Relaxed structures from a DFT study of these cases:
- an O vacancy with added N near the interface of amorphous SiO2 on amorphous InGaZnO4
- an O vacancy near the interface of amorphous SiO2 on amorphous InGaZnO4

They can include metastable forms and reference structures, such as a clean host or a free molecule. Learned potentials proposed many of the starting structures, and made any amorphous part.

A periodic cell (Ga20In20NO149Si35Zn20, charge +4, net moment 1 μB), relaxed in r2SCAN:
245
Lattice="11 0 0 0 11 0 0 0 26.3236" pbc="T T T"
Si 9.382 10.051 0.127
O 4.76 10.206 0.096
O 7.686 9.908 0.221
O 6.789 1.832 0.415
Zn 8.918 2.082 0.467
O 1.596 7.404 0.468
O 9.851 0.492 0.575
O 4.699 3.655 0.583
Zn 0.458 5.751 0.565
Ga 6.316 0.093 0.706
O 2.168 2.432 0.724
O 2.086 10.318 0.782
In 5.403 5.735 0.855
O 9.542 5.977 0.972
O 6.545 7.474 1.14
O 10.059 8.959 1.155
In 8.552 7.566 1.705
Ga 0.985 8.675 1.799
Zn 3.035 3.798 1.927
In 1.851 0.916 2.136
O 9.141 3.167 2.079
O 1.107 4.661 2.173
O 6.045 10.777 2.486
O 4.302 5.356 2.636
Zn 4.616 9.358 2.582
Ga 10.756 3.527 2.813
O 2.787 8.422 2.783
O 0.14 7.395 3.015
O 0.738 10.169 3.137
Zn 7.887 2.303 3.169
O 6.064 2.774 3.206
O 3.478 10.925 3.297
O 0.536 1.969 3.405
O 3.211 2.559 3.488
O 8.188 8.501 3.554
Ga 5.518 4.437 3.737
Zn 3.731 6.955 3.677
O 6.98 5.566 3.812
Zn 0.905 5.82 3.829
Zn 7.403 10.226 3.793
In 5.006 1.176 3.994
Ga 2.276 9.767 4.1
O 8.556 0.782 4.163
O 5.171 8.223 4.218
O 10.401 4.416 4.475
In 10.627 0.525 4.638
In 10.025 8.119 4.564
Zn 6.864 7.371 4.681
O 2.486 6.11 4.948
Ga 2.509 2.128 5.133
In 8.403 4.794 5.125
O 6.202 10.875 5.274
O 4.792 4.546 5.441
O 1.69 0.5 5.452
O 8.651 6.847 5.646
O 7.255 3.143 5.718
O 2.731 8.991 5.679
O 10.484 9.725 5.698
O 4.199 1.787 5.944
Zn 5.024 9.321 5.918
O 0.262 6.935 6.004
Ga 3.162 4.888 6.243
In 7.813 1.143 6.256
O 1.81 3.487 6.305
Zn 10.771 3.493 6.276
O 9.989 1.713 6.363
Ga 1.978 7.468 6.414
Ga 5.652 3.487 6.74
O 6.203 7.964 6.9
Ga 9.883 6.491 7.105
O 9.341 4.694 7.177
In 2.01 10.41 7.266
O 3.17 6.363 7.444
Zn 9.995 9.77 7.527
O 8.167 10.467 7.527
O 4.275 10.097 7.639
Ga 4.475 0.937 7.682
O 6.119 1.806 7.657
O 3.929 3.823 7.827
O 6.395 4.934 7.836
Zn 5.221 6.616 7.926
Ga 7.378 8.867 7.958
O 1.579 8.489 8.056
O 9.066 7.874 8.213
O 2.691 1.194 8.292
Ga 2.277 2.981 8.314
Zn 10.22 1.525 8.369
O 0.269 10.852 8.455
Ga 7.924 4.142 8.587
O 8.448 2.342 8.674
O 0.44 3.179 8.723
O 0.087 6.222 8.893
Ga 6.77 1.574 9.449
In 2.216 7.007 9.37
O 4.526 7.576 9.588
O 4.991 0.761 9.736
Zn 4.671 4.095 9.693
Ga 10.722 4.521 9.724
O 6.908 9.135 9.721
Ga 9.498 6.934 9.774
In 4.794 9.649 9.841
O 8.914 5.121 9.873
O 6.463 3.41 10.076
Zn 0.838 9.807 10.13
O 2.966 3.123 10.152
O 3.383 5.589 10.509
O 2.761 10.181 10.738
In 2.983 1.199 10.801
O 10.274 10.713 10.877
O 7.537 0.838 10.977
In 8.378 9.857 11.044
O 1.398 8.075 11.066
O 0.468 5.055 11.343
O 9.414 7.817 11.3
Ga 4.447 6.884 11.392
Zn 2.301 4.286 11.55
O 9.55 2.795 11.637
O 6.824 6.129 11.842
In 7.521 2.785 11.861
Ga 10.477 1.189 11.953
O 1.179 1.887 11.982
O 4.72 8.69 11.993
N 7.468 5.34 12.364
In 0.191 7.057 12.463
O 3.564 1.247 12.829
Zn 10.574 4.029 12.754
In 2.666 9.133 12.778
O 5.822 2.787 12.96
O 4.441 6.042 13.004
O 7.617 9.506 12.955
O 5.915 0.173 13.51
O 9.815 0.244 13.488
O 2.412 4.327 13.477
O 2.097 7.043 13.51
Ga 5.741 9.242 13.515
Si 4.982 1.502 13.553
O 10.079 5.691 13.68
O 10.406 8.579 13.75
O 1.311 10.422 13.701
Zn 7.844 0.3 13.928
Si 3.108 5.782 13.903
Zn 8.548 8.135 13.922
In 1.921 2.144 13.995
O 10.784 2.793 14.214
Si 10.808 10.098 14.177
O 8.067 2.237 14.453
O 6.568 7.844 14.493
O 4.056 9.365 14.473
O 6.558 5.21 14.879
O 4.666 2.015 15.038
Si 9.502 2.678 15.192
In 6.24 3.293 15.246
Si 9.743 5.607 15.275
O 3.513 5.73 15.48
Si 6.907 6.629 15.511
O 8.592 6.764 15.503
O 9.1 4.176 15.694
O 10.419 10.195 15.751
O 1.945 2.048 15.973
O 0.068 5.821 16.132
Si 4.082 9.752 16.074
O 5.473 10.568 16.27
O 9.806 1.688 16.412
O 7.95 10.908 16.445
O 2.807 10.605 16.527
Si 9.56 0.122 16.754
O 4.633 3.888 16.98
Si 3.559 5.159 16.999
O 6.424 6.91 16.999
O 4.24 8.44 16.977
Si 2.422 1.073 17.14
Si 6.547 0.246 17.236
O 6.302 1.902 17.255
O 2.072 4.763 17.487
Si 0.621 5.496 17.624
Si 5.158 7.456 17.866
O 3.74 1.59 17.975
Si 4.957 2.613 17.974
O 4.202 6.168 18.086
O 1.262 0.939 18.245
O 0.768 6.955 18.29
O 9.917 10.781 18.268
O 10.58 4.565 18.441
O 6.488 10.707 18.743
Si 10.934 0.738 19.129
O 5.816 8.174 19.16
O 10.072 2.095 19.32
O 5.436 3.142 19.404
O 2.728 8.135 19.623
Si 10.357 3.618 19.749
Si 1.294 7.387 19.746
Si 5.932 9.653 19.866
O 4.42 10.001 20.325
O 3.188 3.987 20.369
O 0.319 0.063 20.524
O 0.28 8.418 20.467
O 0.711 3.547 20.602
O 1.477 6.05 20.623
Si 4.759 3.879 20.682
O 9.156 4.188 20.695
O 5.298 5.396 20.858
Si 3.422 8.867 20.9
Si 1.853 4.553 21.068
O 6.817 9.729 21.202
Si 0.687 9.729 21.348
O 2.262 9.62 21.726
O 4.158 7.707 21.776
O 5.021 3.019 22.014
Si 5.071 6.413 22.101
Si 8.881 3.974 22.278
O 7.595 3.04 22.516
O 6.545 6.928 22.467
O 2.007 4.57 22.666
O 10.909 9.77 22.738
Si 6.828 10.349 22.729
O 6.144 0.815 22.764
O 8.963 8.019 22.885
Si 6.174 2.403 22.964
O 10.239 3.412 22.951
O 8.604 5.385 23.103
O 8.403 10.591 23.062
O 4.415 5.537 23.329
Si 7.917 6.871 23.269
Si 9.501 9.468 23.413
O 6.139 9.389 23.815
Si 2.97 4.989 23.874
O 5.829 2.792 24.508
Si 10.63 3.379 24.526
O 2.347 6.283 24.643
O 0.788 2.283 24.79
O 3.022 3.651 24.816
O 7.626 6.92 24.881
O 2.864 9.021 25.03
O 9.761 9.468 25
O 3.032 0.855 25.148
O 9.167 3.087 25.224
O 10.943 4.848 25.184
Si 2.288 2.31 25.416
In 8.746 5.185 25.582
Si 2.767 7.495 25.627
In 6.159 8.412 25.575
Si 3.165 10.391 25.874
Si 5.998 3.139 26.074
O 4.322 7.185 26.085
O 6.913 4.492 26.291

A periodic cell (Ga20In20NO149Si35Zn20, charge +2, net moment 1 μB), relaxed in r2SCAN:
245
Lattice="11 0 0 0 11 0 0 0 26.3236" pbc="T T T"
Si 9.357 10.06 0.116
O 4.774 10.258 0.058
O 7.663 9.956 0.186
O 6.766 1.871 0.402
O 9.83 0.516 0.499
Zn 8.887 2.108 0.511
O 1.575 7.449 0.488
O 4.683 3.717 0.567
Zn 0.478 5.763 0.551
Ga 6.304 0.135 0.71
O 2.175 2.48 0.707
O 2.123 10.393 0.785
In 5.42 5.782 0.899
O 9.573 5.98 0.983
O 6.644 7.464 1.136
O 10.025 8.992 1.171
In 8.631 7.535 1.848
Zn 3.028 3.845 1.935
Ga 0.933 8.687 1.862
O 9.097 3.187 2.11
In 1.888 0.969 2.153
O 1.09 4.697 2.171
O 6.044 10.788 2.48
Zn 4.59 9.37 2.624
O 4.295 5.392 2.651
Ga 10.721 3.572 2.817
O 2.704 8.435 2.814
O 0.001 7.426 3.059
O 0.73 10.226 3.109
O 6.033 2.826 3.172
Zn 7.872 2.386 3.3
O 3.492 10.917 3.316
O 0.505 2.007 3.373
O 3.171 2.532 3.439
Zn 3.672 6.978 3.714
O 8.167 8.499 3.653
Ga 5.536 4.491 3.751
Zn 0.839 5.856 3.842
Zn 7.391 10.238 3.809
O 6.994 5.622 3.869
In 5.016 1.2 3.978
Ga 2.237 9.815 4.132
O 8.544 0.791 4.176
O 5.132 8.232 4.2
O 10.369 4.459 4.476
In 10.618 0.549 4.594
In 9.973 8.095 4.732
Zn 6.826 7.4 4.806
O 2.416 6.117 4.946
Ga 2.512 2.151 5.126
In 8.393 4.876 5.245
O 6.185 10.896 5.269
O 1.709 0.509 5.413
O 4.754 4.564 5.424
O 7.253 3.136 5.655
O 2.694 8.986 5.684
O 10.586 9.763 5.698
O 8.63 6.889 5.846
O 4.212 1.836 5.915
Zn 4.996 9.34 5.905
O 0.216 6.971 6.108
Ga 3.121 4.907 6.24
In 7.813 1.146 6.294
O 1.79 3.49 6.281
Zn 10.771 3.485 6.253
O 10.006 1.683 6.365
Ga 1.94 7.489 6.476
Ga 5.615 3.468 6.695
O 6.162 7.939 6.834
O 9.376 4.644 7.212
In 2.004 10.418 7.258
O 3.194 6.386 7.41
Ga 9.974 6.46 7.385
Zn 9.992 10.016 7.467
O 8.133 10.332 7.456
O 6.095 1.797 7.625
O 4.262 10.102 7.603
Ga 4.459 0.935 7.663
O 6.437 4.904 7.744
O 3.905 3.838 7.814
Zn 5.207 6.578 7.885
Ga 7.405 8.713 7.937
O 1.619 8.527 8.13
O 2.69 1.208 8.244
Ga 2.267 2.988 8.342
Zn 10.267 1.597 8.412
Ga 7.939 4.053 8.507
O 8.803 7.516 8.5
O 0.297 10.906 8.48
O 8.411 2.234 8.575
O 0.351 6.08 8.729
O 0.448 3.16 8.786
Ga 6.714 1.549 9.434
In 2.268 6.96 9.394
O 4.539 7.549 9.537
O 4.974 0.722 9.709
Zn 4.663 4.102 9.674
Ga 10.787 4.631 9.693
O 6.905 9.05 9.708
In 4.763 9.608 9.814
O 8.917 4.947 9.881
O 6.444 3.381 9.983
Zn 0.847 9.71 10.076
O 2.978 3.084 10.162
Ga 8.476 6.738 10.16
O 3.504 5.554 10.524
O 2.769 10.145 10.735
In 2.967 1.163 10.835
O 10.284 10.631 10.879
O 7.515 0.897 10.966
In 8.336 9.947 10.951
O 6.691 6.153 11.136
O 1.384 8.027 11.066
O 0.509 5.023 11.36
Ga 4.699 6.801 11.367
Zn 2.363 4.299 11.54
O 9.216 7.622 11.517
O 9.565 2.702 11.682
In 7.544 2.933 11.759
Ga 10.506 1.103 11.978
O 1.195 1.813 12.018
O 4.755 8.648 11.963
N 7.12 5.362 12.068
In 0.19 6.974 12.431
Zn 10.591 3.961 12.733
O 3.61 1.328 12.839
In 2.687 9.012 12.75
O 7.612 9.568 12.858
O 5.928 2.789 12.988
O 4.487 6.025 13.023
Zn 8.526 7.944 13.445
O 5.909 0.164 13.526
O 9.861 0.176 13.511
O 2.461 4.301 13.468
O 2.103 6.987 13.5
Ga 5.787 9.218 13.468
Si 5.037 1.527 13.564
O 10.058 5.605 13.673
O 10.383 8.479 13.734
O 1.329 10.275 13.705
Zn 7.869 0.311 13.816
Si 3.151 5.762 13.891
In 1.966 2.186 14.01
O 10.833 2.762 14.233
Si 10.817 9.978 14.176
O 6.698 7.719 14.259
O 8.124 2.17 14.507
O 4.128 9.285 14.478
O 4.745 2.044 15.053
Si 9.561 2.62 15.216
In 6.362 3.286 15.23
O 6.46 5.239 15.256
Si 9.758 5.559 15.277
O 3.498 5.724 15.481
Si 6.991 6.704 15.507
O 8.648 6.712 15.546
O 9.134 4.115 15.719
O 10.44 10.105 15.759
O 2.01 2.153 16.002
Si 4.098 9.769 16.047
O 0.115 5.751 16.11
O 5.503 10.553 16.287
O 9.891 1.614 16.421
O 2.826 10.68 16.392
O 7.985 10.878 16.528
Si 9.601 0.051 16.757
O 6.491 7.362 16.88
O 4.599 3.853 17.013
Si 3.627 5.18 16.994
Si 2.467 1.103 17.108
O 4.131 8.534 17.074
Si 6.57 0.241 17.255
O 6.335 1.898 17.276
O 2.145 4.875 17.575
Si 0.65 5.513 17.618
Si 5.197 7.577 17.822
O 3.786 1.536 17.987
Si 4.976 2.595 17.971
O 4.398 6.186 18.002
O 1.315 0.921 18.22
O 0.692 6.991 18.275
O 9.988 10.733 18.277
O 10.641 4.552 18.45
O 6.461 10.739 18.779
Si 10.992 0.719 19.105
O 5.801 8.205 19.195
O 10.13 2.077 19.304
O 5.431 3.117 19.419
O 2.687 8.132 19.618
Si 10.397 3.599 19.744
Si 1.242 7.404 19.727
Si 5.906 9.683 19.889
O 3.192 4.028 20.386
O 4.387 10.005 20.352
O 0.386 0.075 20.517
O 0.244 8.432 20.477
O 0.726 3.539 20.643
O 1.422 6.054 20.586
Si 4.761 3.871 20.683
O 9.17 4.15 20.671
O 5.333 5.374 20.869
Si 3.4 8.846 20.894
Si 1.848 4.585 21.073
O 6.79 9.772 21.227
Si 0.683 9.735 21.357
O 4.142 7.677 21.748
O 2.247 9.573 21.755
O 5.001 3.007 22.02
Si 5.085 6.411 22.089
Si 8.875 3.97 22.256
O 6.55 6.958 22.434
O 7.582 3.044 22.495
O 2.006 4.668 22.668
O 10.888 9.811 22.736
O 6.13 0.828 22.833
Si 6.81 10.36 22.762
O 8.967 8.032 22.855
Si 6.163 2.423 22.979
O 10.216 3.407 22.959
O 8.601 5.398 23.037
O 8.387 10.599 23.089
Si 7.922 6.877 23.236
O 4.436 5.558 23.335
Si 9.489 9.473 23.416
O 6.132 9.37 23.824
Si 2.983 5.032 23.885
O 5.832 2.864 24.506
Si 10.616 3.406 24.534
O 2.39 6.314 24.695
O 0.783 2.319 24.785
O 3.022 3.672 24.786
O 7.635 6.917 24.843
O 2.861 9.056 25.047
O 9.743 9.43 25.003
O 3.034 0.895 25.116
O 10.94 4.889 25.154
O 9.167 3.126 25.26
Si 2.287 2.342 25.406
In 8.743 5.223 25.606
In 6.211 8.435 25.613
Si 2.776 7.545 25.676
Si 3.177 10.44 25.872
Si 5.989 3.189 26.081
O 4.33 7.255 26.16
O 6.915 4.529 26.312

A periodic cell (Ga20In20NO149Si35Zn20, charge +3), relaxed in r2SCAN:
245
Lattice="11 0 0 0 11 0 0 0 26.3236" pbc="T T T"
Si 9.367 10.064 0.125
O 4.769 10.246 0.094
O 7.673 9.948 0.209
O 6.774 1.867 0.423
O 9.838 0.512 0.542
Zn 8.9 2.103 0.49
Zn 0.478 5.769 0.546
O 1.587 7.444 0.496
O 4.694 3.711 0.582
Ga 6.31 0.128 0.717
O 2.179 2.477 0.718
O 2.112 10.376 0.796
In 5.425 5.776 0.889
O 9.572 5.982 0.99
O 6.631 7.47 1.147
O 10.04 8.988 1.172
In 8.621 7.549 1.825
Ga 0.947 8.701 1.848
Zn 3.042 3.842 1.931
O 9.121 3.183 2.098
In 1.885 0.968 2.151
O 1.099 4.698 2.174
O 6.048 10.798 2.494
Zn 4.592 9.382 2.615
O 4.308 5.399 2.658
Ga 10.733 3.576 2.818
O 2.723 8.444 2.818
O 0.029 7.441 3.068
O 0.736 10.236 3.115
O 6.051 2.832 3.205
Zn 7.881 2.373 3.251
O 3.491 10.929 3.326
O 0.529 2.022 3.4
O 3.19 2.547 3.451
O 8.173 8.502 3.648
Zn 3.684 6.986 3.715
Ga 5.538 4.498 3.762
Zn 0.86 5.862 3.82
Zn 7.399 10.243 3.81
O 6.995 5.628 3.886
In 5.017 1.207 3.986
Ga 2.242 9.815 4.133
O 8.545 0.806 4.179
O 5.138 8.249 4.22
O 10.367 4.463 4.479
In 10.621 0.553 4.586
In 9.976 8.087 4.725
Zn 6.831 7.411 4.807
O 2.416 6.129 4.949
Ga 2.509 2.153 5.123
In 8.397 4.884 5.247
O 6.199 10.912 5.279
O 1.703 0.516 5.429
O 4.754 4.576 5.436
O 7.256 3.162 5.703
O 2.683 8.994 5.691
O 10.559 9.769 5.683
O 4.207 1.841 5.922
O 8.626 6.9 5.855
Zn 5.012 9.354 5.917
O 0.205 6.981 6.125
Zn 10.773 3.486 6.247
Ga 3.117 4.914 6.239
In 7.808 1.161 6.292
O 1.792 3.495 6.286
O 10.004 1.682 6.37
Ga 1.931 7.496 6.474
Ga 5.616 3.495 6.719
O 6.167 7.957 6.861
O 9.38 4.651 7.21
In 2.011 10.426 7.266
O 3.178 6.391 7.412
Ga 9.963 6.471 7.4
Zn 9.99 10.083 7.441
O 8.13 10.335 7.467
O 6.094 1.809 7.636
O 4.261 10.118 7.603
Ga 4.458 0.95 7.663
O 3.907 3.853 7.825
O 6.44 4.94 7.754
Zn 5.186 6.601 7.885
Ga 7.413 8.714 7.969
O 1.601 8.541 8.129
O 2.692 1.217 8.256
Ga 2.273 2.996 8.342
Zn 10.27 1.614 8.422
Ga 7.947 4.06 8.484
O 8.784 7.493 8.535
O 0.298 10.922 8.481
O 8.411 2.239 8.568
O 0.339 6.085 8.74
O 0.455 3.169 8.781
Ga 6.723 1.542 9.438
In 2.242 6.978 9.391
O 4.49 7.59 9.516
O 4.978 0.737 9.714
Zn 4.643 4.102 9.714
Ga 10.796 4.627 9.705
O 6.898 9.082 9.725
In 4.756 9.633 9.823
O 6.443 3.394 9.938
O 8.928 4.921 9.881
Zn 0.842 9.718 10.083
O 2.969 3.096 10.171
Ga 8.491 6.698 10.202
O 3.476 5.58 10.51
O 2.755 10.156 10.72
In 2.959 1.171 10.839
O 10.278 10.63 10.879
O 7.53 0.913 10.961
O 6.63 6.116 10.971
In 8.331 9.956 10.987
O 1.379 8.032 11.076
Ga 4.653 6.838 11.342
O 0.516 5.029 11.364
N 6.479 4.974 11.512
Zn 2.373 4.317 11.557
O 9.201 7.609 11.551
O 9.603 2.698 11.656
In 7.588 2.949 11.783
O 4.754 8.684 11.946
Ga 10.518 1.096 11.994
O 1.204 1.815 12.023
In 0.186 6.976 12.448
Zn 10.617 3.95 12.74
O 3.614 1.3 12.831
In 2.684 9.019 12.77
O 7.62 9.57 12.88
O 5.951 2.733 12.974
O 4.456 6.132 13.023
O 9.858 0.173 13.512
O 2.484 4.319 13.475
O 2.073 7.005 13.531
Zn 8.539 7.967 13.506
Ga 5.778 9.217 13.476
O 5.912 0.142 13.551
Si 5.041 1.505 13.559
O 10.052 5.593 13.665
O 10.398 8.488 13.744
O 1.331 10.296 13.699
Zn 7.867 0.301 13.882
Si 3.146 5.795 13.906
In 1.989 2.181 14.02
O 10.842 2.754 14.234
Si 10.825 9.989 14.186
O 6.682 7.733 14.267
O 8.134 2.175 14.506
O 4.114 9.286 14.475
O 4.719 2.039 15.036
O 6.524 5.203 15.044
Si 9.569 2.624 15.223
In 6.346 3.262 15.241
Si 9.757 5.56 15.274
O 3.525 5.737 15.487
Si 6.977 6.66 15.464
O 8.638 6.716 15.516
O 9.146 4.117 15.727
O 10.45 10.114 15.766
O 1.998 2.131 16.005
O 0.109 5.768 16.107
Si 4.099 9.758 16.053
O 5.505 10.543 16.285
O 9.895 1.619 16.426
O 2.83 10.665 16.417
O 7.987 10.884 16.499
Si 9.604 0.057 16.762
O 6.455 7.204 16.873
O 4.628 3.866 17
Si 3.616 5.172 17
Si 2.462 1.092 17.121
O 4.156 8.504 17.051
Si 6.575 0.236 17.249
O 6.332 1.894 17.264
O 2.13 4.836 17.542
Si 0.646 5.506 17.613
Si 5.19 7.534 17.825
O 3.782 1.552 17.985
Si 4.979 2.6 17.973
O 4.343 6.176 18.041
O 1.31 0.911 18.231
O 0.719 6.978 18.275
O 9.974 10.738 18.283
O 10.632 4.553 18.446
O 6.486 10.732 18.771
Si 10.983 0.72 19.116
O 5.83 8.195 19.164
O 10.125 2.08 19.308
O 5.439 3.123 19.416
O 2.702 8.129 19.614
Si 10.395 3.603 19.745
Si 1.259 7.398 19.728
Si 5.926 9.669 19.875
O 4.406 9.995 20.328
O 3.199 4.021 20.389
O 0.372 0.073 20.527
O 0.26 8.429 20.473
O 0.729 3.542 20.636
O 1.44 6.054 20.597
Si 4.769 3.873 20.686
O 9.174 4.158 20.679
O 5.339 5.377 20.873
Si 3.413 8.849 20.887
Si 1.854 4.579 21.075
O 6.798 9.754 21.223
Si 0.693 9.731 21.355
O 4.156 7.685 21.75
O 2.262 9.585 21.743
O 5.014 3.012 22.024
Si 5.089 6.413 22.093
Si 8.884 3.972 22.262
O 7.594 3.044 22.509
O 6.554 6.955 22.451
O 2.009 4.649 22.674
O 10.907 9.794 22.742
O 6.142 0.825 22.819
Si 6.822 10.357 22.752
O 8.976 8.028 22.873
Si 6.174 2.418 22.979
O 10.231 3.412 22.959
O 8.608 5.394 23.061
O 8.4 10.596 23.076
Si 7.928 6.876 23.248
O 4.435 5.559 23.339
Si 9.502 9.474 23.416
O 6.143 9.383 23.832
Si 2.986 5.024 23.885
O 5.839 2.844 24.515
Si 10.626 3.404 24.532
O 2.388 6.303 24.701
O 0.788 2.314 24.796
O 3.03 3.668 24.798
O 7.639 6.919 24.859
O 9.75 9.454 25.007
O 3.038 0.887 25.139
O 2.866 9.05 25.054
O 10.943 4.884 25.166
O 9.171 3.123 25.251
Si 2.292 2.338 25.413
In 8.75 5.22 25.603
In 6.212 8.431 25.606
Si 2.781 7.535 25.675
Si 3.176 10.43 25.884
Si 5.997 3.181 26.085
O 4.336 7.247 26.155
O 6.922 4.522 26.317

A periodic cell (Ga20In20NO149Si35Zn20, charge +4, net moment 1 μB), relaxed in HSE06:
245
Lattice="11 0 0 0 11 0 0 0 26.3236" pbc="T T T"
Si 9.355 10.037 0.084
O 4.74 10.262 0.142
O 7.662 9.915 0.216
Zn 8.936 2.077 0.372
O 9.827 0.483 0.476
O 6.777 1.865 0.455
Zn 0.464 5.813 0.505
O 1.599 7.461 0.494
O 4.704 3.676 0.607
Ga 6.312 0.113 0.71
O 2.173 2.436 0.722
O 2.1 10.354 0.808
In 5.404 5.752 0.882
O 9.554 6.014 0.98
O 6.582 7.459 1.136
O 10.05 8.988 1.138
In 8.579 7.594 1.737
Ga 0.99 8.734 1.815
Zn 3.064 3.803 1.925
O 9.194 3.205 1.957
O 1.154 4.705 2.104
In 1.953 0.947 2.174
O 6.102 10.819 2.505
Zn 4.667 9.375 2.621
Ga 10.799 3.566 2.709
O 4.353 5.379 2.682
O 2.811 8.44 2.799
O 0.135 7.465 3.04
Zn 7.952 2.362 3.05
O 0.796 10.224 3.137
O 0.537 2.002 3.305
O 3.551 10.924 3.35
O 3.26 2.524 3.47
O 6.183 2.829 3.467
O 8.204 8.518 3.566
Zn 0.96 5.872 3.735
Zn 3.739 6.988 3.735
Ga 5.555 4.506 3.814
Zn 7.517 10.291 3.783
O 7.032 5.602 3.856
In 5.083 1.173 4.022
Ga 2.311 9.773 4.1
O 8.571 0.914 4.161
O 5.197 8.247 4.24
O 10.446 4.456 4.369
In 10.664 0.613 4.567
In 10.026 8.115 4.627
Zn 6.911 7.412 4.748
O 2.448 6.141 4.963
In 8.529 4.914 5.095
Ga 2.644 2.143 5.176
O 6.312 10.906 5.294
O 1.732 0.563 5.452
O 4.816 4.588 5.507
O 10.254 9.87 5.561
O 8.703 6.887 5.733
O 2.715 9.032 5.696
Zn 5.126 9.344 5.931
O 4.335 1.833 5.981
O 7.465 3.369 6.126
Zn 10.896 3.502 6.131
O 0.26 7.192 6.122
O 1.863 3.498 6.226
In 7.828 1.171 6.282
O 9.998 1.75 6.348
Ga 3.141 4.925 6.259
Ga 2.007 7.535 6.495
Ga 5.573 3.444 6.8
O 6.274 7.947 6.868
O 9.578 4.715 7.097
In 2.189 10.487 7.256
O 3.26 6.428 7.394
Ga 10.08 6.536 7.36
Zn 10.039 10.15 7.384
O 4.362 10.09 7.605
O 8.166 10.429 7.628
O 6.223 1.87 7.723
Ga 4.701 0.877 7.86
O 3.876 3.854 7.855
Zn 5.279 6.607 7.904
Ga 7.535 8.732 7.923
Ga 8.075 4.004 8.037
O 6.342 4.831 8.044
O 1.754 8.601 8.192
Zn 10.375 1.671 8.338
O 0.415 10.985 8.329
O 2.907 1.185 8.379
O 8.907 7.525 8.433
Ga 2.371 2.944 8.473
O 0.49 6.084 8.63
O 8.542 2.321 8.758
O 0.556 3.183 8.806
In 2.375 6.931 9.38
O 4.579 7.565 9.549
Zn 4.838 4.075 9.635
Ga 10.804 4.701 9.605
O 5.443 0.468 9.701
Ga 7.037 1.496 9.713
O 8.896 5.013 9.672
O 7.114 8.705 9.78
In 4.842 9.543 9.883
Zn 0.938 9.637 9.873
Ga 8.133 6.847 10.08
O 3.066 3.007 10.285
O 6.326 3.083 10.36
O 3.638 5.508 10.422
O 2.833 10.17 10.73
O 10.43 10.541 10.726
In 2.712 1.164 10.987
O 6.714 6 11.024
O 1.425 7.992 11.012
In 8.624 9.629 10.951
O 8.048 0.715 11.138
O 0.557 5.056 11.243
In 7.826 4.083 11.283
Ga 4.913 6.655 11.322
O 9.214 7.484 11.427
Zn 2.468 4.388 11.513
Ga 10.102 1.162 11.672
O 9.482 2.976 11.724
O 0.914 1.746 11.954
O 4.699 8.581 12.003
In 0.176 6.916 12.328
In 2.572 9.009 12.598
O 4.978 3.65 12.652
Zn 10.957 3.868 12.745
O 7.713 9.396 12.789
O 3.377 1.064 12.996
N 6.052 3.62 12.986
O 4.352 6.072 12.983
Zn 7.729 0.514 13.205
Ga 5.971 9.069 13.243
O 9.765 0.179 13.302
O 5.819 10.943 13.298
O 2.194 4.528 13.385
O 2.042 7.187 13.549
Zn 8.547 7.769 13.481
O 10.104 5.517 13.591
O 10.368 8.472 13.581
O 1.202 10.306 13.724
Si 3.011 5.866 13.859
Si 4.533 0.599 14.039
In 1.503 1.458 14.027
Si 10.625 9.984 14.05
O 10.774 2.651 14.258
O 6.489 7.653 14.282
O 8.001 2.056 14.476
O 3.891 10.175 14.699
O 4.954 1.82 14.927
O 6.406 5.06 15.042
Si 9.437 2.533 15.14
Si 9.705 5.47 15.165
O 8.532 6.62 15.262
O 3.416 5.747 15.433
Si 6.864 6.541 15.404
In 6.404 3.107 15.451
O 9.029 4.05 15.598
O 10.187 10.109 15.611
O 2.163 1.755 15.882
O 10.956 5.731 16.115
Si 3.994 9.889 16.335
O 9.779 1.594 16.392
Si 9.501 0.036 16.744
O 4.234 8.361 16.691
O 5.371 10.643 16.669
O 7.886 10.888 16.751
Si 3.515 5.184 16.935
O 6.488 7.025 16.882
O 4.533 3.863 16.954
O 2.719 10.487 17.083
Si 2.395 1.079 17.302
O 6.278 1.987 17.388
Si 6.54 0.322 17.5
O 2.038 4.814 17.48
Si 0.542 5.456 17.601
Si 5.176 7.497 17.708
Si 4.886 2.699 18.043
O 4.252 6.196 17.968
O 3.706 1.651 18.095
O 10.082 10.714 18.196
O 1.183 1.268 18.317
O 0.624 6.912 18.287
O 10.546 4.478 18.42
O 5.742 8.316 18.988
O 6.453 10.894 19.035
Si 10.892 0.773 19.129
O 9.926 2.05 19.378
O 5.37 3.261 19.444
O 2.607 8.062 19.628
Si 10.292 3.577 19.75
Si 1.15 7.357 19.738
Si 5.82 9.676 19.913
O 4.284 9.962 20.311
O 0.159 8.423 20.438
O 0.325 0.067 20.491
O 3.124 4.067 20.466
O 0.652 3.51 20.605
O 1.296 6.035 20.645
Si 4.696 3.941 20.745
O 9.1 4.187 20.678
O 5.277 5.438 20.902
Si 3.304 8.817 20.886
Si 1.738 4.563 21.11
O 6.638 9.618 21.291
Si 0.598 9.72 21.32
O 2.155 9.553 21.733
O 4.079 7.702 21.774
O 4.983 3.047 22.047
Si 5.001 6.437 22.139
Si 8.825 3.965 22.258
O 7.564 3.003 22.509
O 6.447 6.961 22.57
O 1.881 4.618 22.713
O 10.798 9.804 22.692
O 6.066 0.811 22.755
O 8.9 8.002 22.839
Si 6.714 10.329 22.768
O 10.2 3.433 22.922
Si 6.136 2.396 22.969
O 8.522 5.374 23.057
O 8.295 10.556 23.065
O 4.321 5.542 23.329
Si 7.872 6.854 23.264
Si 9.415 9.449 23.381
Si 2.889 5.006 23.895
O 6.031 9.438 23.908
O 5.826 2.777 24.527
Si 10.599 3.429 24.49
O 2.323 6.297 24.712
O 0.745 2.333 24.801
O 2.983 3.66 24.817
O 7.647 6.921 24.883
O 9.69 9.414 24.965
O 2.988 0.866 25.137
O 10.898 4.897 25.148
O 2.876 9.043 25.059
O 9.133 3.149 25.181
Si 2.25 2.319 25.416
In 8.732 5.214 25.617
In 6.18 8.396 25.6
Si 2.774 7.526 25.661
Si 3.163 10.421 25.892
Si 5.991 3.158 26.081
O 4.325 7.199 26.117
O 6.89 4.517 26.288
